Relaxed structures from a DFT study of tBuNH2 adsorbed on bare CoSi2(111), ending in a Si-Co-Si trilayer

They can include metastable forms and reference structures, such as a clean host or a free molecule. Learned potentials proposed many of the starting structures, and made any amorphous part.

A slab (C4Co27H11NSi54), relaxed in r2SCAN+rVV10 with the first 27 atoms held:
97
Lattice="11.2586 0 0 -5.6293 9.7502 0 0 0 29" pbc="T T F"
Si 0 0 5
Si 3.753 0 5
Si 7.506 0 5
Si -1.876 3.25 5
Si 1.876 3.25 5
Si 5.629 3.25 5
Si -3.753 6.5 5
Si 0 6.5 5
Si 3.753 6.5 5
Co 0 2.167 5.766
Co 3.753 2.167 5.766
Co 7.506 2.167 5.766
Co -1.876 5.417 5.766
Co 1.876 5.417 5.766
Co 5.629 5.417 5.766
Co -3.753 8.667 5.766
Co 0 8.667 5.766
Co 3.753 8.667 5.766
Si 1.876 1.083 6.532
Si 5.629 1.083 6.532
Si 9.382 1.083 6.532
Si 0 4.333 6.532
Si 3.753 4.333 6.532
Si 7.506 4.333 6.532
Si -1.876 7.583 6.532
Si 1.876 7.583 6.532
Si 5.629 7.583 6.532
Si 3.754 2.15 8.043
Si 0.004 2.161 8.039
Si 7.514 2.15 8.043
Si -1.865 5.416 8.042
Si 1.87 5.417 8.043
Si 5.629 5.41 8.048
Si -3.743 8.671 8.04
Si 0.008 8.67 8.032
Si 3.748 8.673 8.04
Co 5.636 1.072 8.837
Co 0 4.327 8.849
Co 3.751 4.323 8.846
Co 7.512 4.323 8.848
Co -1.858 7.59 8.833
Co 1.872 7.589 8.834
Co 5.629 7.586 8.844
Co 1.877 1.076 8.853
Co 9.392 1.079 8.855
Si -3.743 6.502 9.548
Si 3.76 0.001 9.64
Si -1.867 3.239 9.646
Si 1.87 3.24 9.64
Si 5.633 3.24 9.598
Si 0.008 6.496 9.632
Si 3.75 6.5 9.578
Si 1.882 9.749 9.645
Si 0.003 0.001 9.654
Si 1.881 1.072 11.146
Si 5.641 1.07 11.127
Si 9.395 1.071 11.149
Si 0.003 4.323 11.14
Si 3.737 4.308 11.148
Si -1.836 7.598 11.121
Si 1.877 7.589 11.122
Si 7.521 4.318 11.158
Si 5.637 7.58 11.151
Co -3.722 6.506 11.805
Co 1.871 3.236 11.943
Co 5.63 3.247 11.886
Co 0.013 6.504 11.929
Co 3.755 6.485 11.854
Co -1.856 9.749 11.941
Co 1.879 9.742 11.946
Co -1.871 3.24 11.951
Co 5.634 9.733 11.965
Si -1.864 5.424 12.543
Si 1.875 5.415 12.538
Si -3.727 8.66 12.546
Si 0.001 2.157 12.607
Si 3.756 2.162 12.568
Si 7.505 2.156 12.562
Si 5.634 5.409 12.552
Si 3.745 8.647 12.573
Si 0.008 8.663 12.607
N 6.022 5.827 14.435
H 7.044 5.779 14.473
H 5.81 6.83 14.466
H 3.613 4.519 14.771
H 5.712 3.157 14.954
H 3.537 6.157 15.437
C 3.944 5.156 15.593
C 5.458 5.178 15.691
C 6.03 3.774 15.796
H 7.123 3.788 15.816
H 3.529 4.756 16.52
H 5.677 3.31 16.718
H 5.53 7.059 16.779
C 5.922 6.042 16.86
H 7.012 6.091 16.908
H 5.562 5.616 17.797

A slab (C4Co27H11NSi54), relaxed in r2SCAN+rVV10 with the first 27 atoms held:
97
Lattice="11.2586 0 0 -5.6293 9.7502 0 0 0 29" pbc="T T F"
Si 0 0 5
Si 3.753 0 5
Si 7.506 0 5
Si -1.876 3.25 5
Si 1.876 3.25 5
Si 5.629 3.25 5
Si -3.753 6.5 5
Si 0 6.5 5
Si 3.753 6.5 5
Co 0 2.167 5.766
Co 3.753 2.167 5.766
Co 7.506 2.167 5.766
Co -1.876 5.417 5.766
Co 1.876 5.417 5.766
Co 5.629 5.417 5.766
Co -3.753 8.667 5.766
Co 0 8.667 5.766
Co 3.753 8.667 5.766
Si 1.876 1.083 6.532
Si 5.629 1.083 6.532
Si 9.382 1.083 6.532
Si 0 4.333 6.532
Si 3.753 4.333 6.532
Si 7.506 4.333 6.532
Si -1.876 7.583 6.532
Si 1.876 7.583 6.532
Si 5.629 7.583 6.532
Si 7.507 2.15 8.043
Si 0.008 2.15 8.043
Si 3.757 2.161 8.039
Si -1.876 5.41 8.048
Si 1.888 5.416 8.042
Si 5.623 5.417 8.043
Si -3.758 8.673 8.04
Si 0.01 8.671 8.04
Si 3.76 8.67 8.032
Co 9.389 1.073 8.837
Co 0.006 4.323 8.849
Co 3.753 4.327 8.849
Co 7.504 4.323 8.846
Co -1.877 7.586 8.843
Co 1.894 7.59 8.833
Co 5.624 7.589 8.833
Co 1.886 1.078 8.855
Co 5.63 1.076 8.853
Si 0.009 6.502 9.55
Si 7.513 0.001 9.64
Si 1.886 3.239 9.645
Si 5.623 3.24 9.639
Si 9.386 3.24 9.601
Si 3.76 6.496 9.632
Si 7.503 6.5 9.575
Si -5.624 9.749 9.644
Si 3.756 0.001 9.654
Si 1.889 1.071 11.149
Si 5.634 1.071 11.145
Si 9.393 1.072 11.127
Si 3.756 4.323 11.14
Si 7.49 4.307 11.149
Si -1.869 7.579 11.15
Si 1.916 7.598 11.121
Si 5.627 7.589 11.122
Si 0.016 4.317 11.158
Co 0.03 6.505 11.807
Co 7.506 6.485 11.85
Co -1.875 3.248 11.889
Co 1.882 3.24 11.95
Co 5.625 3.235 11.942
Co 3.765 6.503 11.93
Co 1.897 9.749 11.941
Co 5.63 9.742 11.945
Co -1.872 9.732 11.964
Si 1.888 5.423 12.544
Si 5.627 5.414 12.538
Si 0.026 8.66 12.547
Si 0 2.157 12.562
Si 3.755 2.156 12.607
Si 7.51 2.162 12.57
Si -1.873 5.41 12.552
Si -3.763 8.647 12.571
Si 3.76 8.662 12.607
N -1.523 5.864 14.435
H -0.5 5.876 14.484
H -1.796 6.852 14.455
H 7.417 4.406 14.738
H -1.656 3.187 14.969
H 7.217 6.031 15.412
C 7.692 5.059 15.568
C -2.06 5.188 15.688
C -1.393 3.829 15.811
H -0.303 3.919 15.846
H 7.293 4.625 16.486
H -1.724 3.346 16.731
H -2.14 7.077 16.76
C -1.678 6.092 16.857
H -0.595 6.218 16.923
H -2.024 5.648 17.792

A slab (C4Co27H11NSi54), relaxed in r2SCAN+rVV10 with the first 27 atoms held:
97
Lattice="11.2586 0 0 -5.6293 9.7502 0 0 0 29" pbc="T T F"
Si 0 0 5
Si 3.753 0 5
Si 7.506 0 5
Si -1.876 3.25 5
Si 1.876 3.25 5
Si 5.629 3.25 5
Si -3.753 6.5 5
Si 0 6.5 5
Si 3.753 6.5 5
Co 0 2.167 5.766
Co 3.753 2.167 5.766
Co 7.506 2.167 5.766
Co -1.876 5.417 5.766
Co 1.876 5.417 5.766
Co 5.629 5.417 5.766
Co -3.753 8.667 5.766
Co 0 8.667 5.766
Co 3.753 8.667 5.766
Si 1.876 1.083 6.532
Si 5.629 1.083 6.532
Si 9.382 1.083 6.532
Si 0 4.333 6.532
Si 3.753 4.333 6.532
Si 7.506 4.333 6.532
Si -1.876 7.583 6.532
Si 1.876 7.583 6.532
Si 5.629 7.583 6.532
Si 7.508 2.15 8.043
Si 0.009 2.151 8.043
Si 3.758 2.161 8.039
Si -1.876 5.41 8.048
Si 1.889 5.416 8.042
Si 5.624 5.417 8.043
Si -3.758 8.673 8.04
Si 0.011 8.671 8.04
Si 3.76 8.671 8.032
Co 9.389 1.073 8.837
Co 0.007 4.323 8.849
Co 3.754 4.327 8.849
Co 7.504 4.323 8.846
Co -1.876 7.587 8.843
Co 1.895 7.591 8.834
Co 5.625 7.589 8.833
Co 1.886 1.079 8.854
Co 5.63 1.077 8.853
Si 0.01 6.503 9.549
Si 0.006 -0.001 9.644
Si 7.514 0.002 9.64
Si 1.887 3.239 9.645
Si 5.624 3.24 9.64
Si 9.386 3.24 9.602
Si 3.761 6.496 9.632
Si 7.504 6.5 9.575
Si 3.757 0.001 9.653
Si 1.891 1.071 11.148
Si 5.636 1.072 11.145
Si 9.394 1.074 11.127
Si 3.758 4.323 11.141
Si 7.491 4.308 11.149
Si -1.868 7.579 11.149
Si 1.919 7.598 11.121
Si 5.628 7.59 11.122
Si 0.018 4.318 11.158
Co 0.033 6.506 11.806
Co 7.506 6.486 11.849
Co 7.528 0 11.941
Co 1.884 3.24 11.949
Co 5.626 3.235 11.943
Co -1.873 3.25 11.891
Co 3.767 6.503 11.931
Co 5.631 9.743 11.944
Co -1.871 9.731 11.964
Si 1.889 5.423 12.544
Si 5.63 5.414 12.54
Si 0.028 8.661 12.545
Si 0.001 2.157 12.562
Si 3.756 2.156 12.607
Si 7.513 2.162 12.571
Si -1.871 5.412 12.552
Si -3.762 8.648 12.57
Si 3.762 8.663 12.607
N -1.529 5.889 14.432
H -1.836 6.867 14.445
H -0.508 5.935 14.478
H 7.465 4.357 14.738
H -1.564 3.214 14.98
H 7.206 5.971 15.418
C 7.716 5.018 15.57
C -2.041 5.203 15.688
C -1.322 3.87 15.817
H -0.237 4.002 15.849
H 7.335 4.565 16.486
H -1.633 3.38 16.741
H -2.19 7.094 16.749
C -1.692 6.127 16.852
H -0.614 6.294 16.916
H -2.021 5.676 17.79

A slab (C4Co27H11NSi54), relaxed in r2SCAN+rVV10 with the first 27 atoms held:
97
Lattice="11.2586 0 0 -5.6293 9.7502 0 0 0 29" pbc="T T F"
Si 0 0 5
Si 3.753 0 5
Si 7.506 0 5
Si -1.876 3.25 5
Si 1.876 3.25 5
Si 5.629 3.25 5
Si -3.753 6.5 5
Si 0 6.5 5
Si 3.753 6.5 5
Co 0 2.167 5.766
Co 3.753 2.167 5.766
Co 7.506 2.167 5.766
Co -1.876 5.417 5.766
Co 1.876 5.417 5.766
Co 5.629 5.417 5.766
Co -3.753 8.667 5.766
Co 0 8.667 5.766
Co 3.753 8.667 5.766
Si 1.876 1.083 6.532
Si 5.629 1.083 6.532
Si 9.382 1.083 6.532
Si 0 4.333 6.532
Si 3.753 4.333 6.532
Si 7.506 4.333 6.532
Si -1.876 7.583 6.532
Si 1.876 7.583 6.532
Si 5.629 7.583 6.532
Si 3.758 2.168 8.035
Si 7.506 2.167 8.034
Si -1.875 5.416 8.03
Si 1.883 5.416 8.029
Si 5.633 5.412 8.032
Si 3.731 8.646 8.05
Si 0.004 8.667 8.029
Si 0.003 2.194 8.05
Si -3.727 8.646 8.05
Co 1.881 1.079 8.826
Co 5.633 1.081 8.83
Co 9.384 1.081 8.826
Co 3.757 4.337 8.832
Co 7.51 4.334 8.831
Co 5.632 7.574 8.833
Co 0.005 4.375 8.885
Co -1.835 7.56 8.889
Co 1.843 7.559 8.892
Si 3.756 0.001 9.622
Si 7.51 0.001 9.621
Si -1.876 3.248 9.617
Si 1.885 3.246 9.611
Si 5.633 3.251 9.617
Si -3.751 6.496 9.628
Si 3.758 6.497 9.636
Si -5.626 9.744 9.608
Si 0.004 6.496 9.743
Si 1.886 1.075 11.117
Si 5.637 1.118 11.103
Si 9.39 1.077 11.117
Si 3.784 4.318 11.114
Si 7.49 4.315 11.111
Si 5.633 7.568 11.125
Si 0.01 4.364 11.188
Si -1.846 7.562 11.188
Si 1.857 7.558 11.19
Co -1.863 3.243 11.906
Co 1.878 3.241 11.896
Co 5.637 3.248 11.921
Co -3.744 6.5 11.924
Co 3.752 6.5 11.938
Co -5.624 9.739 11.898
Co -1.878 9.744 11.918
Co 1.893 9.745 11.915
Co -0.006 6.484 12.418
Si 0.004 2.13 12.545
Si -1.968 5.351 12.539
Si 0.007 8.802 12.494
Si 3.755 2.169 12.583
Si 7.513 2.168 12.584
Si 1.974 5.349 12.552
Si 5.634 5.412 12.599
Si -3.772 8.674 12.568
Si 3.779 8.677 12.571
N -0.001 6.797 14.516
H 0.905 7.254 14.627
H -0.681 7.55 14.635
H 0.408 4.07 14.77
H -1.949 4.824 15.097
H 1.754 4.945 15.515
C 0.699 4.681 15.625
C -0.177 5.912 15.741
H -2.297 6.4 15.828
C -1.642 5.526 15.875
H 0.596 4.074 16.528
H -1.797 5.035 16.837
C 0.247 6.76 16.942
H 1.293 7.067 16.853
H -0.371 7.657 17.029
H 0.142 6.185 17.863

A slab (C4Co27H11NSi54), relaxed in rev-vdW-DF2 with the first 27 atoms held:
97
Lattice="11.3464 0 0 -5.6732 9.8263 0 0 0 29.2262" pbc="T T F"
Si 0 0 5.039
Si 3.782 0 5.039
Si 7.564 0 5.039
Si -1.891 3.275 5.039
Si 1.891 3.275 5.039
Si 5.673 3.275 5.039
Si -3.782 6.551 5.039
Si 0 6.551 5.039
Si 3.782 6.551 5.039
Co 0 2.184 5.811
Co 3.782 2.184 5.811
Co 7.565 2.184 5.811
Co -1.891 5.459 5.811
Co 1.891 5.459 5.811
Co 5.673 5.459 5.811
Co -3.782 8.735 5.811
Co 0 8.735 5.811
Co 3.782 8.735 5.811
Si 1.891 1.091 6.583
Si 5.673 1.091 6.583
Si 9.455 1.091 6.583
Si 0 4.367 6.583
Si 3.782 4.367 6.583
Si 7.564 4.367 6.583
Si -1.891 7.642 6.583
Si 1.891 7.642 6.583
Si 5.673 7.642 6.583
Si 0.007 2.166 8.105
Si 3.786 2.179 8.102
Si 7.565 2.165 8.104
Si -1.892 5.451 8.113
Si 1.903 5.461 8.104
Si 5.665 5.461 8.105
Si -3.79 8.742 8.101
Si 0.011 8.74 8.102
Si 3.79 8.74 8.091
Co 1.9 1.087 8.928
Co 5.673 1.085 8.927
Co 9.462 1.081 8.909
Co 0.008 4.355 8.918
Co 3.782 4.362 8.923
Co 7.559 4.355 8.916
Co -1.892 7.648 8.912
Co 1.912 7.653 8.905
Co 5.665 7.65 8.905
Si 0.01 6.553 9.627
Si 0.004 0 9.733
Si 3.786 0.002 9.74
Si 7.572 0.003 9.729
Si 1.902 3.264 9.732
Si 5.665 3.264 9.728
Si 9.459 3.266 9.686
Si 3.789 6.548 9.722
Si 7.56 6.551 9.657
Si 1.904 1.08 11.243
Si 5.678 1.081 11.24
Si 9.466 1.086 11.221
Si 7.542 4.338 11.235
Si 0.02 4.351 11.246
Si 3.785 4.358 11.235
Si -1.884 7.641 11.238
Si 5.671 7.65 11.215
Si 1.933 7.661 11.213
Co 7.564 6.535 11.947
Co 0.032 6.557 11.9
Co 7.586 0.003 12.048
Co -1.891 3.281 11.992
Co 5.666 3.259 12.049
Co 3.794 6.556 12.038
Co 1.898 3.265 12.054
Co -1.887 9.808 12.068
Co 5.674 9.82 12.05
Si -0.002 2.177 12.698
Si 3.782 2.172 12.747
Si 7.57 2.184 12.71
Si -1.886 5.459 12.662
Si 1.9 5.466 12.68
Si 5.672 5.457 12.675
Si -3.793 8.714 12.706
Si 0.026 8.729 12.678
Si 3.789 8.732 12.742
N -1.532 5.95 14.568
H -0.5 5.99 14.605
H -1.837 6.939 14.575
H 7.526 4.434 14.861
H -1.585 3.267 15.093
H 7.281 6.06 15.553
C 7.786 5.093 15.703
C -2.05 5.263 15.824
C -1.345 3.916 15.947
H -0.251 4.037 15.993
H 7.394 4.637 16.623
H -1.672 3.414 16.869
H -2.182 7.161 16.9
C -1.694 6.179 17
H -0.606 6.333 17.069
H -2.033 5.725 17.942

A slab (C4Co27H11NSi54), relaxed in vdW-DF2 with the first 27 atoms held:
97
Lattice="11.6053 0 0 -5.8027 10.0505 0 0 0 29.8932" pbc="T T F"
Si 0 0 5.154
Si 3.869 0 5.154
Si 7.737 0 5.154
Si -1.934 3.35 5.154
Si 1.934 3.35 5.154
Si 5.802 3.35 5.154
Si -3.869 6.7 5.154
Si 0 6.7 5.154
Si 3.869 6.7 5.154
Co 0 2.234 5.944
Co 3.869 2.234 5.944
Co 7.737 2.234 5.944
Co -1.934 5.584 5.944
Co 1.934 5.584 5.944
Co 5.802 5.584 5.944
Co -3.869 8.934 5.944
Co 0 8.934 5.944
Co 3.869 8.934 5.944
Si 1.934 1.116 6.733
Si 5.802 1.116 6.733
Si 9.671 1.116 6.733
Si 0 4.466 6.733
Si 3.869 4.466 6.733
Si 7.737 4.466 6.733
Si -1.934 7.817 6.733
Si 1.934 7.817 6.733
Si 5.802 7.817 6.733
Si 0.006 2.212 8.283
Si 3.873 2.228 8.284
Si 7.741 2.212 8.282
Si -1.935 5.571 8.3
Si 1.947 5.587 8.286
Si 5.797 5.587 8.285
Si -3.879 8.937 8.283
Si 0.014 8.935 8.285
Si 3.878 8.943 8.269
Co 1.942 1.11 9.134
Co 5.806 1.108 9.134
Co 9.678 1.108 9.118
Co 7.731 4.449 9.12
Co 0.009 4.45 9.123
Co 3.871 4.464 9.133
Co -1.936 7.819 9.118
Co 1.96 7.828 9.114
Co 5.793 7.824 9.114
Si -1.931 3.343 9.93
Si 0.01 6.701 9.852
Si 7.733 6.697 9.884
Si 3.873 0.002 9.967
Si 7.749 0.002 9.969
Si 1.948 3.337 9.965
Si 5.794 3.337 9.966
Si 3.876 6.698 9.965
Si -5.801 10.049 9.971
Si 1.949 1.101 11.508
Si 5.811 1.101 11.507
Si 9.686 1.121 11.489
Si 0.035 4.442 11.51
Si 7.707 4.429 11.496
Si 3.876 4.458 11.506
Si -1.926 7.815 11.509
Si 1.978 7.833 11.485
Si 5.803 7.821 11.485
Co 0.031 6.698 12.176
Co 7.74 6.675 12.222
Co 7.765 0.005 12.33
Co 1.949 3.332 12.331
Co 5.794 3.326 12.332
Co -1.93 3.369 12.288
Co 3.882 6.703 12.328
Co -1.928 10.03 12.334
Co 5.802 10.045 12.331
Si -0.002 2.231 13.024
Si 7.745 2.237 13.034
Si -1.924 5.593 12.975
Si 1.942 5.582 13.002
Si 5.804 5.575 13.004
Si -3.879 8.915 13.02
Si 0.028 8.931 12.993
Si 3.869 2.217 13.068
Si 3.874 8.929 13.062
N -1.66 6.169 15.002
H -0.656 6.373 15.046
H -2.126 7.083 15.001
H 7.864 4.362 15.344
H -1.345 3.482 15.549
H 7.426 5.928 16.045
C 8.049 5.04 16.178
C -2.067 5.411 16.279
C -1.179 4.158 16.388
H -0.118 4.425 16.409
H 7.736 4.539 17.096
H -1.412 3.624 17.311
H -2.431 7.266 17.384
C -1.821 6.363 17.471
H -0.77 6.659 17.531
H -2.086 5.865 18.406
